Relaxed structures from a DFT study of Fe on Al's site at the prismatic stacking fault on (11-20) in AlN (P63mc)

They can include metastable forms and reference structures, such as a clean host or a free molecule. Learned potentials proposed many of the starting structures, and made any amorphous part.

A guest at one site (Al119FeN120, net moment 5 μB), relaxed in r2SCAN:
240
Lattice="9.9579 0 0 0 10.7633 0 -2.4895 0 23.4933" pbc="T T T"
Fe 0.014 0.898 0.718
N 3.089 0.898 0.718
Al 4.995 0.898 0.718
N 8.004 0.898 0.718
N 0.598 4.486 0.718
Al 2.499 4.487 0.718
N 5.579 4.486 0.718
Al 7.478 4.486 0.718
Al 0.01 6.281 0.718
N 3.087 6.282 0.718
Al 4.987 6.28 0.718
N 8.068 6.279 0.718
N 0.621 9.802 0.718
Al 2.512 9.861 0.718
N 5.57 9.86 0.718
Al 7.468 9.856 0.718
N 0.621 1.826 2.33
Al 2.512 1.798 2.278
N 5.57 1.797 2.278
Al 7.468 1.801 2.282
Al 0.007 3.601 2.278
N 3.091 3.595 2.273
Al 4.988 3.593 2.273
N 8.066 3.591 2.274
N 0.598 7.168 2.279
Al 2.498 7.176 2.274
N 5.578 7.174 2.273
Al 7.477 7.174 2.273
Al 0.007 8.96 2.281
N 3.091 8.968 2.278
Al 4.988 8.967 2.276
N 8.066 8.969 2.273
Al 0.007 0.895 3.841
N 3.091 0.896 3.831
Al 4.988 0.895 3.831
N 8.066 0.899 3.829
N 0.598 4.49 3.834
Al 2.498 4.487 3.828
N 5.578 4.485 3.828
Al 7.477 4.488 3.829
Al 0.008 6.279 3.833
N 3.089 6.281 3.828
Al 4.988 6.278 3.828
N 8.066 6.281 3.828
N 0.598 9.865 3.829
Al 2.499 9.867 3.828
N 5.579 9.865 3.827
Al 7.478 9.868 3.827
N 0.598 1.791 5.394
Al 2.498 1.796 5.383
N 5.578 1.792 5.384
Al 7.478 1.797 5.384
Al 0.01 3.585 5.383
N 3.087 3.59 5.382
Al 4.988 3.586 5.381
N 8.067 3.591 5.383
N 0.599 7.175 5.385
Al 2.499 7.179 5.381
N 5.577 7.174 5.382
Al 7.477 7.179 5.382
Al 0.01 8.968 5.384
N 3.088 8.973 5.383
Al 4.988 8.967 5.381
N 8.067 8.973 5.382
Al 0.007 0.887 6.938
N 3.088 0.905 6.936
Al 4.986 0.887 6.933
N 8.066 0.905 6.937
N 0.598 4.477 6.936
Al 2.497 4.495 6.932
N 5.577 4.477 6.934
Al 7.476 4.495 6.932
Al 0.008 6.269 6.933
N 3.088 6.287 6.935
Al 4.986 6.269 6.932
N 8.067 6.287 6.935
N 0.598 9.859 6.937
Al 2.497 9.877 6.933
N 5.577 9.859 6.935
Al 7.476 9.876 6.932
N 0.607 1.786 8.488
Al 2.499 1.816 8.491
N 5.585 1.785 8.485
Al 7.477 1.816 8.492
Al 0.009 3.566 8.492
N 3.096 3.597 8.484
Al 4.988 3.567 8.49
N 8.075 3.597 8.484
N 0.606 7.167 8.485
Al 2.499 7.197 8.49
N 5.585 7.167 8.484
Al 7.477 7.197 8.49
Al 0.009 8.947 8.492
Al 4.988 8.948 8.49
N 3.096 8.978 8.485
N 8.075 8.978 8.484
Al 0.016 0.894 10.012
Al 4.995 0.894 10.01
N 3.099 0.96 10.011
N 8.077 0.96 10.011
N 0.609 4.422 10.011
N 5.588 4.422 10.011
Al 2.505 4.488 10.01
Al 7.484 4.488 10.01
Al 0.016 6.276 10.01
N 3.099 6.342 10.011
Al 4.995 6.276 10.01
N 8.078 6.342 10.011
N 0.609 9.803 10.012
N 5.588 9.803 10.011
Al 2.505 9.869 10.01
Al 7.484 9.869 10.01
Al 2.505 0.893 11.814
Al 7.484 0.893 11.814
N 0.609 0.959 11.814
N 5.588 0.96 11.813
N 3.099 4.422 11.813
N 8.078 4.422 11.813
Al 0.016 4.488 11.814
Al 4.995 4.488 11.814
N 0.609 6.342 11.814
Al 2.505 6.275 11.814
N 5.588 6.342 11.813
Al 7.484 6.276 11.814
N 3.099 9.803 11.813
N 8.077 9.803 11.813
Al 0.016 9.869 11.815
Al 4.995 9.869 11.814
Al 0.009 1.816 13.334
N 3.096 1.785 13.34
Al 4.988 1.816 13.333
N 8.075 1.785 13.338
N 0.606 3.597 13.34
Al 2.498 3.566 13.333
N 5.585 3.597 13.339
Al 7.477 3.566 13.333
Al 0.009 7.197 13.334
N 3.096 7.167 13.34
Al 4.988 7.197 13.333
N 8.075 7.167 13.339
Al 2.499 8.948 13.334
Al 7.477 8.948 13.333
N 0.606 8.978 13.34
N 5.585 8.978 13.34
N 0.598 0.905 14.889
Al 2.497 0.887 14.891
N 5.577 0.905 14.888
Al 7.476 0.887 14.89
Al 0.007 4.495 14.892
N 3.088 4.477 14.889
Al 4.986 4.495 14.892
N 8.067 4.477 14.888
N 0.598 6.286 14.889
Al 2.497 6.269 14.892
N 5.577 6.286 14.889
Al 7.476 6.269 14.891
Al 0.007 9.876 14.892
N 3.088 9.859 14.889
Al 4.986 9.876 14.892
N 8.067 9.859 14.888
Al 0.009 1.797 16.442
N 3.088 1.792 16.44
Al 4.988 1.797 16.441
N 8.067 1.792 16.437
N 0.598 3.591 16.441
Al 2.499 3.586 16.442
N 5.577 3.591 16.441
Al 7.478 3.586 16.441
Al 0.009 7.178 16.442
N 3.088 7.173 16.441
Al 4.988 7.178 16.442
N 8.067 7.173 16.44
N 0.599 8.972 16.441
Al 2.499 8.967 16.442
N 5.577 8.972 16.441
Al 7.478 8.967 16.441
N 0.599 0.898 17.994
Al 2.498 0.896 17.994
N 5.577 0.898 17.993
Al 7.477 0.896 17.989
N -1.891 4.484 17.994
Al 0.009 4.486 17.996
N 3.088 4.484 17.996
Al 4.988 4.486 17.995
N 0.598 6.28 17.996
Al 2.498 6.278 17.996
N 5.577 6.28 17.996
Al 7.477 6.278 17.994
N -1.891 9.866 17.993
Al 0.009 9.868 17.995
N 3.088 9.866 17.996
Al 4.988 9.867 17.995
N -1.892 1.793 19.537
Al 0.008 1.794 19.547
N 3.089 1.794 19.547
Al 4.988 1.795 19.546
N 0.598 3.588 19.549
Al 2.498 3.588 19.549
N 5.578 3.588 19.548
Al 7.478 3.587 19.547
N -1.891 7.177 19.546
Al 0.009 7.176 19.549
N 3.088 7.176 19.548
Al 4.987 7.177 19.548
N 0.598 8.97 19.548
Al 2.498 8.97 19.549
N 5.578 8.971 19.548
Al 7.478 8.97 19.546
N 0.602 0.895 21.098
Al 2.499 0.896 21.099
N 5.576 0.898 21.101
Al 7.476 0.896 21.089
N -1.891 4.491 21.096
Al 0.008 4.486 21.102
N 3.089 4.486 21.101
Al 4.988 4.487 21.1
N 0.599 6.28 21.102
Al 2.498 6.279 21.102
N 5.577 6.28 21.101
Al 7.476 6.28 21.097
N -1.891 9.866 21.101
Al 0.01 9.866 21.102
N 3.089 9.866 21.102
Al 4.988 9.867 21.103
N -1.869 1.826 22.6
Al 4.979 1.8 22.647
Al 7.476 8.96 22.648
Al 0.023 1.798 22.652
N 3.08 1.797 22.652
N 0.602 3.594 22.657
Al 2.499 3.593 22.656
N 5.576 3.59 22.656
Al 7.476 3.601 22.651
N -1.892 7.168 22.651
Al 0.008 7.175 22.656
N 3.089 7.174 22.657
Al 4.988 7.173 22.656
N 0.602 8.968 22.652
Al 2.499 8.967 22.654
N 5.576 8.968 22.657

A guest at one site (Al119FeN120, net moment 5 μB), relaxed in r2SCAN:
240
Lattice="9.9579 0 0 0 10.7633 0 -2.4895 0 23.4933" pbc="T T T"
Al 0.01 0.897 0.714
N 3.089 0.897 0.716
Al 4.989 0.897 0.717
N 8.068 0.897 0.716
N 0.6 4.486 0.715
Al 2.499 4.486 0.717
N 5.579 4.486 0.716
Al 7.478 4.486 0.716
Al 0.01 6.279 0.716
N 3.089 6.279 0.717
Al 4.989 6.279 0.717
N 8.068 6.279 0.717
N 0.6 9.867 0.716
Al 2.5 9.867 0.717
N 5.579 9.867 0.717
Al 7.478 9.867 0.717
N 0.6 1.796 2.264
Al 2.5 1.796 2.268
N 5.578 1.795 2.269
Al 7.478 1.796 2.268
Al 0.01 3.589 2.268
N 3.089 3.589 2.27
Al 4.989 3.589 2.27
N 8.068 3.589 2.269
N 0.6 7.177 2.269
Al 2.5 7.177 2.27
N 5.578 7.176 2.27
Al 7.478 7.177 2.27
Al 0.01 8.97 2.269
N 3.089 8.971 2.27
Al 4.989 8.97 2.27
N 8.068 8.971 2.27
Al 0.009 0.897 3.814
N 3.09 0.899 3.821
Al 4.989 0.897 3.821
N 8.067 0.899 3.82
N 0.6 4.487 3.819
Al 2.499 4.487 3.823
N 5.579 4.485 3.823
Al 7.479 4.488 3.822
Al 0.01 6.28 3.822
N 3.089 6.281 3.823
Al 4.989 6.279 3.823
N 8.068 6.282 3.823
N 0.6 9.867 3.821
Al 2.5 9.869 3.823
N 5.578 9.867 3.823
Al 7.478 9.869 3.823
N 0.599 1.793 5.361
Al 2.499 1.798 5.374
N 5.58 1.793 5.375
Al 7.479 1.799 5.371
Al 0.012 3.588 5.372
N 3.089 3.592 5.377
Al 4.989 3.587 5.376
N 8.069 3.593 5.376
N 0.6 7.178 5.374
Al 2.5 7.18 5.376
N 5.578 7.175 5.378
Al 7.478 7.181 5.376
Al 0.011 8.97 5.375
N 3.089 8.974 5.378
Al 4.989 8.968 5.376
N 8.068 8.975 5.378
Al 0.007 0.889 6.908
N 3.094 0.904 6.924
Al 4.988 0.887 6.923
N 8.066 0.906 6.926
N 0.6 4.49 6.92
Al 2.498 4.498 6.926
N 5.58 4.48 6.929
Al 7.478 4.499 6.924
Al 0.008 6.276 6.923
N 3.09 6.29 6.931
Al 4.988 6.271 6.927
N 8.067 6.291 6.93
N 0.599 9.86 6.932
Al 2.498 9.878 6.928
N 5.579 9.858 6.931
Al 7.477 9.877 6.928
N 0.631 1.821 8.408
Al 2.512 1.82 8.479
N 5.58 1.788 8.476
Al 7.471 1.822 8.473
Al 0.012 3.581 8.474
N 3.102 3.604 8.48
Al 4.991 3.571 8.485
N 8.076 3.6 8.477
N 0.606 7.167 8.478
Al 2.498 7.199 8.488
N 5.587 7.167 8.482
Al 7.479 7.198 8.488
Al 4.988 8.947 8.486
Al 0.008 8.95 8.487
N 3.097 8.98 8.48
N 8.075 8.982 8.484
Fe 0.025 0.94 10.014
Al 5.002 0.894 10.009
N 3.099 0.96 10.01
N 8.019 0.963 10.012
N 0.611 4.423 10.004
N 5.591 4.422 10.009
Al 2.507 4.489 10.006
Al 7.487 4.487 10.007
Al 0.019 6.28 10.009
N 3.099 6.344 10.01
Al 4.996 6.276 10.008
N 8.079 6.343 10.01
N 0.626 9.743 10.036
N 5.582 9.798 10.012
Al 2.517 9.865 10.014
Al 7.476 9.862 10.012
Al 2.524 0.888 11.824
Al 7.475 0.887 11.827
N 5.581 0.956 11.82
N 3.1 4.42 11.812
N 8.079 4.419 11.811
Al 0.018 4.483 11.81
Al 4.996 4.487 11.813
N 0.61 6.336 11.814
Al 2.506 6.274 11.814
N 5.589 6.341 11.813
Al 7.486 6.273 11.814
N 3.106 9.8 11.817
N 8.073 9.804 11.815
Al 0.011 9.864 11.82
Al 4.997 9.865 11.817
N 0.637 0.927 11.878
N 3.103 1.787 13.349
Al 4.991 1.816 13.341
N 8.075 1.783 13.346
N 0.607 3.592 13.341
Al 2.501 3.565 13.334
N 5.588 3.597 13.34
Al 7.48 3.566 13.334
Al 0.01 7.192 13.335
N 3.096 7.165 13.341
Al 4.989 7.195 13.335
N 8.076 7.164 13.34
Al 2.497 8.946 13.336
Al 7.479 8.945 13.337
N 0.605 8.971 13.347
N 5.587 8.976 13.344
Al 0.009 1.813 13.361
N 0.6 0.902 14.909
Al 2.498 0.886 14.898
N 5.58 0.903 14.895
Al 7.477 0.885 14.9
Al 0.009 4.493 14.894
N 3.089 4.476 14.891
Al 4.987 4.494 14.893
N 8.069 4.475 14.891
N 0.6 6.283 14.892
Al 2.498 6.268 14.894
N 5.578 6.285 14.891
Al 7.477 6.267 14.893
Al 0.009 9.873 14.898
N 3.088 9.857 14.892
Al 4.987 9.874 14.895
N 8.068 9.857 14.892
N 3.09 1.791 16.447
Al 4.989 1.796 16.447
N 8.068 1.791 16.447
N 0.6 3.59 16.445
Al 2.5 3.585 16.445
N 5.578 3.59 16.443
Al 7.479 3.585 16.445
Al 0.01 7.176 16.445
N 3.089 7.172 16.443
Al 4.989 7.177 16.445
N 8.068 7.171 16.443
N 0.6 8.969 16.447
Al 2.5 8.966 16.446
N 5.578 8.971 16.444
Al 7.479 8.965 16.446
Al 0.01 1.796 16.455
N 0.6 0.896 18.004
Al 2.5 0.895 18
N 5.578 0.897 18
Al 7.478 0.895 18
N -1.89 4.483 17.998
Al 0.01 4.486 17.999
N 3.089 4.483 17.998
Al 4.989 4.485 17.998
N 0.6 6.279 17.999
Al 2.5 6.277 17.998
N 5.578 6.279 17.998
Al 7.478 6.277 17.998
N -1.89 9.865 17.999
Al 0.01 9.866 18
N 3.089 9.865 17.999
Al 4.989 9.867 17.999
N -1.89 1.794 19.552
Al 0.01 1.794 19.555
N 3.089 1.794 19.552
Al 4.989 1.794 19.552
N 0.6 3.588 19.552
Al 2.5 3.587 19.552
N 5.579 3.588 19.551
Al 7.478 3.587 19.551
N -1.89 7.175 19.55
Al 0.01 7.176 19.552
N 3.089 7.175 19.551
Al 4.989 7.176 19.551
N 0.6 8.969 19.552
Al 2.499 8.969 19.552
N 5.578 8.969 19.551
Al 7.478 8.969 19.552
N 0.6 0.897 21.106
Al 2.499 0.897 21.105
N 5.578 0.897 21.104
Al 7.478 0.897 21.104
N -1.89 4.485 21.104
Al 0.01 4.485 21.105
N 3.089 4.485 21.104
Al 4.989 4.485 21.104
N 0.6 6.279 21.105
Al 2.499 6.279 21.104
N 5.578 6.279 21.104
Al 7.478 6.279 21.104
N -1.89 9.867 21.104
Al 0.01 9.867 21.105
N 3.089 9.866 21.104
Al 4.989 9.867 21.104
N -1.89 1.795 22.656
Al 0.01 1.795 22.658
N 3.089 1.795 22.657
Al 4.989 1.795 22.657
N 0.6 3.588 22.657
Al 2.499 3.588 22.657
N 5.578 3.588 22.657
Al 7.478 3.588 22.656
N -1.89 7.176 22.656
Al 0.01 7.176 22.657
N 3.089 7.176 22.657
Al 4.989 7.176 22.657
N 0.6 8.97 22.658
Al 2.499 8.97 22.658
N 5.578 8.97 22.657
Al 7.478 8.97 22.657

A guest at one site (Al119FeN120, net moment 5 μB), relaxed in r2SCAN:
240
Lattice="9.9579 0 0 0 10.7633 0 -2.4895 0 23.4933" pbc="T T T"
Al 0.01 0.896 0.715
N 3.09 0.896 0.716
Al 4.989 0.896 0.716
N 8.068 0.896 0.715
N 0.6 4.485 0.711
Al 2.5 4.485 0.715
N 5.579 4.485 0.715
Al 7.478 4.485 0.715
Al 0.011 6.278 0.715
N 3.09 6.278 0.716
Al 4.989 6.278 0.716
N 8.068 6.278 0.716
N 0.6 9.866 0.715
Al 2.5 9.866 0.716
N 5.579 9.866 0.716
Al 7.479 9.866 0.716
N 0.6 1.794 2.267
Al 2.5 1.794 2.268
N 5.579 1.793 2.269
Al 7.479 1.794 2.268
Al 0.01 3.587 2.262
N 3.09 3.588 2.267
Al 4.99 3.587 2.268
N 8.068 3.587 2.267
N 0.6 7.176 2.267
Al 2.5 7.176 2.269
N 5.579 7.175 2.27
Al 7.479 7.176 2.269
Al 0.011 8.969 2.268
N 3.09 8.969 2.269
Al 4.989 8.969 2.269
N 8.068 8.97 2.269
Al 0.011 0.896 3.819
N 3.09 0.898 3.821
Al 4.99 0.896 3.822
N 8.069 0.898 3.822
N 0.6 4.483 3.809
Al 2.499 4.485 3.82
N 5.58 4.484 3.82
Al 7.479 4.486 3.819
Al 0.012 6.277 3.82
N 3.089 6.279 3.823
Al 4.989 6.277 3.823
N 8.069 6.279 3.821
N 0.601 9.867 3.819
Al 2.501 9.867 3.822
N 5.579 9.866 3.822
Al 7.479 9.868 3.822
N 0.6 1.79 5.376
Al 2.501 1.795 5.375
N 5.581 1.79 5.377
Al 7.48 1.796 5.376
Al 0.01 3.584 5.361
N 3.094 3.587 5.372
Al 4.991 3.584 5.372
N 8.068 3.591 5.375
N 0.6 7.18 5.369
Al 2.5 7.179 5.376
N 5.58 7.173 5.376
Al 7.479 7.179 5.374
Al 0.01 8.968 5.371
N 3.091 8.973 5.377
Al 4.99 8.967 5.376
N 8.068 8.973 5.376
Al 0.008 0.877 6.921
N 3.094 0.902 6.926
Al 4.989 0.883 6.925
N 8.068 0.902 6.93
N 0.626 4.513 6.868
Al 2.513 4.498 6.921
N 5.571 4.48 6.925
Al 7.468 4.5 6.918
Al 0.008 6.281 6.92
N 3.094 6.293 6.931
Al 4.989 6.273 6.927
N 8.067 6.288 6.929
N 0.599 9.849 6.927
Al 2.498 9.874 6.927
N 5.58 9.855 6.932
Al 7.478 9.873 6.928
N 0.633 1.715 8.483
Al 2.514 1.808 8.488
N 5.58 1.777 8.482
Al 7.471 1.803 8.488
Fe 0.011 3.562 8.476
N 3.1 3.595 8.479
Al 4.998 3.565 8.486
N 8.008 3.598 8.482
N 0.607 7.163 8.482
Al 2.5 7.196 8.488
N 5.587 7.166 8.483
Al 7.479 7.195 8.488
Al 0.012 8.946 8.489
Al 4.989 8.947 8.489
N 3.096 8.979 8.483
N 8.077 8.976 8.482
Al 0.015 0.879 10.016
Al 4.997 0.89 10.012
N 3.104 0.957 10.015
N 8.078 0.956 10.01
N 5.578 4.424 10.016
Al 2.525 4.485 10.012
Al 7.473 4.492 10.018
Al 0.014 6.28 10.012
N 3.1 6.344 10.012
Al 4.995 6.279 10.011
N 8.077 6.341 10.012
N 0.609 9.787 10.02
N 5.59 9.799 10.012
Al 2.505 9.867 10.011
Al 7.486 9.864 10.011
N 0.632 4.433 10.054
Al 2.507 0.892 11.816
Al 7.485 0.892 11.815
N 0.61 0.955 11.817
N 5.59 0.958 11.815
N 3.103 4.426 11.821
N 8.076 4.426 11.819
Al 0.012 4.5 11.839
Al 4.995 4.492 11.821
Al 2.503 6.277 11.815
N 5.59 6.346 11.815
Al 7.485 6.281 11.818
N 0.606 6.353 11.82
N 3.1 9.801 11.816
N 8.078 9.801 11.816
Al 0.017 9.863 11.82
Al 4.995 9.868 11.816
Al 0.01 1.814 13.336
N 3.096 1.785 13.341
Al 4.989 1.815 13.335
N 8.076 1.785 13.341
Al 2.5 3.567 13.338
N 5.586 3.597 13.343
Al 7.477 3.566 13.338
Al 0.008 7.202 13.343
N 3.096 7.167 13.342
Al 4.988 7.198 13.337
N 8.075 7.169 13.345
Al 2.5 8.948 13.337
Al 7.477 8.949 13.338
N 0.608 8.979 13.348
N 5.585 8.979 13.343
N 0.607 3.596 13.35
N 0.599 0.906 14.893
Al 2.498 0.888 14.895
N 5.578 0.906 14.891
Al 7.477 0.888 14.894
Al 0.008 4.495 14.901
N 3.089 4.477 14.893
Al 4.987 4.495 14.896
N 8.067 4.477 14.893
N 0.599 6.286 14.894
Al 2.498 6.269 14.895
N 5.577 6.287 14.892
Al 7.476 6.269 14.896
Al 0.008 9.878 14.898
N 3.089 9.859 14.893
Al 4.987 9.877 14.895
N 8.067 9.86 14.893
Al 0.01 1.797 16.446
N 3.089 1.792 16.444
Al 4.989 1.797 16.445
N 8.068 1.792 16.444
N 0.6 3.59 16.447
Al 2.5 3.585 16.447
N 5.578 3.591 16.444
Al 7.478 3.585 16.446
Al 0.01 7.179 16.447
N 3.089 7.173 16.444
Al 4.989 7.179 16.446
N 8.068 7.174 16.445
N 0.599 8.973 16.445
Al 2.499 8.967 16.446
N 5.578 8.972 16.444
Al 7.478 8.968 16.446
N 0.599 0.898 17.999
Al 2.499 0.896 17.998
N 5.578 0.898 17.998
Al 7.478 0.896 17.998
N -1.89 4.484 17.998
Al 0.01 4.486 18
N 3.089 4.484 17.999
Al 4.989 4.486 17.998
N 0.599 6.28 17.999
Al 2.499 6.278 17.999
N 5.578 6.28 17.998
Al 7.478 6.278 17.999
N -1.89 9.866 17.998
Al 0.01 9.868 17.999
N 3.089 9.866 17.999
Al 4.989 9.868 17.998
N -1.89 1.794 19.55
Al 0.01 1.794 19.551
N 3.089 1.794 19.551
Al 4.989 1.794 19.551
N 0.6 3.588 19.551
Al 2.499 3.587 19.551
N 5.578 3.588 19.55
Al 7.478 3.587 19.551
N -1.89 7.176 19.551
Al 0.01 7.176 19.552
N 3.089 7.176 19.551
Al 4.989 7.176 19.551
N 0.6 8.97 19.551
Al 2.499 8.969 19.551
N 5.578 8.97 19.551
Al 7.478 8.969 19.551
N 0.6 0.897 21.104
Al 2.5 0.897 21.104
N 5.579 0.897 21.103
Al 7.478 0.897 21.103
N -1.89 4.485 21.102
Al 0.01 4.485 21.104
N 3.089 4.485 21.104
Al 4.989 4.485 21.103
N 0.6 6.279 21.104
Al 2.5 6.278 21.104
N 5.579 6.279 21.103
Al 7.478 6.278 21.103
N -1.89 9.867 21.103
Al 0.01 9.867 21.104
N 3.089 9.867 21.104
Al 4.989 9.867 21.104
N -1.89 1.794 22.655
Al 0.01 1.794 22.656
N 3.089 1.794 22.656
Al 4.989 1.794 22.656
N 0.6 3.587 22.656
Al 2.5 3.587 22.656
N 5.579 3.587 22.655
Al 7.479 3.587 22.654
N -1.89 7.176 22.656
Al 0.01 7.176 22.657
N 3.089 7.176 22.657
Al 4.989 7.176 22.656
N 0.6 8.969 22.657
Al 2.5 8.969 22.657
N 5.579 8.969 22.656
Al 7.479 8.969 22.656

A guest at one site (Al119FeN120, net moment 5 μB), relaxed in r2SCAN:
240
Lattice="9.9579 0 0 0 10.7633 0 -2.4895 0 23.4933" pbc="T T T"
Al 0.009 0.896 0.709
N 3.089 0.897 0.714
Al 4.989 0.897 0.714
N 8.067 0.896 0.713
N 0.599 4.485 0.713
Al 2.499 4.484 0.715
N 5.578 4.484 0.715
Al 7.478 4.485 0.715
Al 0.01 6.278 0.714
N 3.089 6.278 0.715
Al 4.989 6.278 0.716
N 8.068 6.279 0.715
N 0.599 9.866 0.713
Al 2.5 9.866 0.715
N 5.578 9.866 0.715
Al 7.478 9.866 0.715
N 0.599 1.793 2.257
Al 2.498 1.793 2.267
N 5.579 1.794 2.267
Al 7.478 1.795 2.265
Al 0.011 3.587 2.266
N 3.088 3.587 2.269
Al 4.988 3.587 2.269
N 8.068 3.588 2.268
N 0.6 7.177 2.266
Al 2.5 7.176 2.268
N 5.578 7.176 2.269
Al 7.478 7.177 2.268
Al 0.01 8.969 2.265
N 3.089 8.97 2.268
Al 4.989 8.969 2.268
N 8.068 8.97 2.269
Al 0.008 0.894 3.808
N 3.092 0.896 3.818
Al 4.989 0.895 3.819
N 8.066 0.899 3.82
N 0.599 4.49 3.815
Al 2.499 4.487 3.822
N 5.579 4.485 3.821
Al 7.478 4.487 3.82
Al 0.009 6.279 3.817
N 3.09 6.28 3.821
Al 4.989 6.278 3.822
N 8.067 6.281 3.821
N 0.599 9.864 3.82
Al 2.5 9.867 3.822
N 5.58 9.865 3.822
Al 7.478 9.867 3.822
N 0.621 1.823 5.321
Al 2.513 1.8 5.372
N 5.57 1.794 5.373
Al 7.469 1.803 5.367
Al 0.008 3.599 5.371
N 3.092 3.597 5.378
Al 4.989 3.59 5.376
N 8.067 3.593 5.376
N 0.599 7.165 5.372
Al 2.499 7.177 5.376
N 5.579 7.171 5.378
Al 7.479 7.175 5.376
Al 0.008 8.957 5.368
N 3.092 8.971 5.374
Al 4.989 8.964 5.374
N 8.067 8.971 5.377
Fe 0.013 0.888 6.929
N 3.09 0.906 6.932
Al 4.995 0.888 6.929
N 8.005 0.906 6.932
N 0.599 4.477 6.931
Al 2.498 4.496 6.929
N 5.58 4.478 6.932
Al 7.477 4.495 6.929
Al 0.01 6.27 6.929
N 3.088 6.289 6.932
Al 4.987 6.269 6.929
N 8.069 6.287 6.932
N 0.621 9.794 6.932
Al 2.512 9.871 6.929
N 5.571 9.852 6.932
Al 7.468 9.865 6.929
N 0.629 1.816 8.542
Al 2.513 1.818 8.496
N 5.579 1.788 8.488
Al 7.469 1.822 8.5
Al 0.009 3.579 8.494
N 3.1 3.602 8.483
Al 4.989 3.571 8.49
N 8.075 3.599 8.484
N 0.607 7.159 8.488
Al 2.499 7.197 8.49
N 5.587 7.165 8.483
Al 7.478 7.195 8.489
Al 0.008 8.938 8.498
Al 4.989 8.945 8.492
N 3.1 8.977 8.487
N 8.075 8.977 8.483
Al 0.014 0.891 10.023
Al 4.997 0.891 10.013
N 3.105 0.956 10.015
N 8.077 0.959 10.013
N 0.609 4.432 10.014
N 5.59 4.423 10.012
Al 2.505 4.49 10.01
Al 7.485 4.49 10.011
Al 0.016 6.278 10.015
N 3.1 6.343 10.012
Al 4.996 6.276 10.01
N 8.077 6.344 10.013
N 0.61 9.801 10.014
N 5.591 9.801 10.012
Al 2.507 9.868 10.011
Al 7.486 9.868 10.01
Al 2.507 0.891 11.817
Al 7.485 0.891 11.817
N 0.611 0.952 11.823
N 5.59 0.957 11.816
N 3.099 4.422 11.813
N 8.079 4.423 11.815
Al 0.017 4.49 11.817
Al 4.995 4.488 11.815
N 0.61 6.344 11.818
Al 2.506 6.276 11.815
N 5.589 6.342 11.815
Al 7.484 6.276 11.816
N 3.1 9.8 11.815
N 8.079 9.801 11.814
Al 0.018 9.864 11.819
Al 4.996 9.867 11.815
Al 0.01 1.814 13.338
N 3.097 1.784 13.341
Al 4.989 1.815 13.335
N 8.076 1.784 13.341
N 0.607 3.595 13.341
Al 2.5 3.565 13.334
N 5.586 3.596 13.34
Al 7.478 3.566 13.334
Al 0.01 7.196 13.338
N 3.097 7.165 13.342
Al 4.989 7.196 13.336
N 8.075 7.166 13.342
Al 2.5 8.946 13.336
Al 7.478 8.947 13.335
N 0.608 8.976 13.345
N 5.586 8.977 13.342
N 0.6 0.904 14.893
Al 2.498 0.886 14.894
N 5.578 0.904 14.891
Al 7.477 0.887 14.894
Al 0.008 4.493 14.894
N 3.089 4.476 14.89
Al 4.987 4.493 14.893
N 8.068 4.476 14.89
N 0.599 6.285 14.892
Al 2.498 6.267 14.894
N 5.578 6.285 14.891
Al 7.477 6.268 14.894
Al 0.009 9.876 14.895
N 3.089 9.858 14.891
Al 4.987 9.876 14.893
N 8.068 9.858 14.891
Al 0.01 1.796 16.445
N 3.089 1.791 16.443
Al 4.989 1.796 16.444
N 8.068 1.791 16.442
N 0.599 3.589 16.443
Al 2.5 3.584 16.444
N 5.578 3.59 16.442
Al 7.478 3.584 16.443
Al 0.01 7.177 16.445
N 3.089 7.172 16.443
Al 4.989 7.177 16.444
N 8.068 7.172 16.443
N 0.6 8.971 16.444
Al 2.5 8.966 16.444
N 5.578 8.971 16.443
Al 7.479 8.966 16.444
N 0.6 0.897 17.997
Al 2.499 0.895 17.997
N 5.578 0.897 17.997
Al 7.478 0.895 17.996
N -1.89 4.483 17.996
Al 0.01 4.485 17.997
N 3.089 4.483 17.997
Al 4.989 4.485 17.996
N 0.599 6.279 17.998
Al 2.499 6.277 17.997
N 5.578 6.279 17.997
Al 7.478 6.277 17.997
N -1.89 9.865 17.997
Al 0.01 9.867 17.997
N 3.089 9.865 17.997
Al 4.989 9.867 17.997
N -1.89 1.793 19.548
Al 0.01 1.794 19.55
N 3.089 1.793 19.549
Al 4.989 1.794 19.549
N 0.599 3.587 19.55
Al 2.499 3.587 19.55
N 5.578 3.587 19.549
Al 7.478 3.587 19.549
N -1.89 7.175 19.549
N 3.089 7.175 19.55
Al 4.989 7.175 19.55
N 0.599 8.969 19.55
Al 2.499 8.968 19.55
N 5.578 8.969 19.549
Al 7.478 8.968 19.549
Al 0.01 7.175 19.55
N 0.599 0.896 21.102
Al 2.499 0.896 21.102
N 5.578 0.896 21.102
Al 7.478 0.896 21.1
N -1.89 4.484 21.102
Al 0.01 4.484 21.102
N 3.089 4.484 21.102
Al 4.989 4.484 21.102
N 0.599 6.278 21.103
Al 2.499 6.278 21.103
N 5.578 6.278 21.103
Al 7.478 6.278 21.102
N -1.89 9.866 21.102
Al 0.01 9.866 21.102
N 3.089 9.866 21.103
Al 4.989 9.866 21.102
N -1.89 1.794 22.651
Al 0.01 1.794 22.655
N 3.089 1.794 22.655
Al 4.988 1.794 22.654
N 0.599 3.587 22.656
Al 2.499 3.587 22.656
N 5.578 3.587 22.655
Al 7.478 3.587 22.654
N -1.89 7.175 22.654
Al 0.01 7.175 22.656
N 3.089 7.175 22.656
Al 4.989 7.175 22.655
N 0.599 8.969 22.655
Al 2.499 8.969 22.656
N 5.578 8.969 22.655
Al 7.478 8.968 22.654
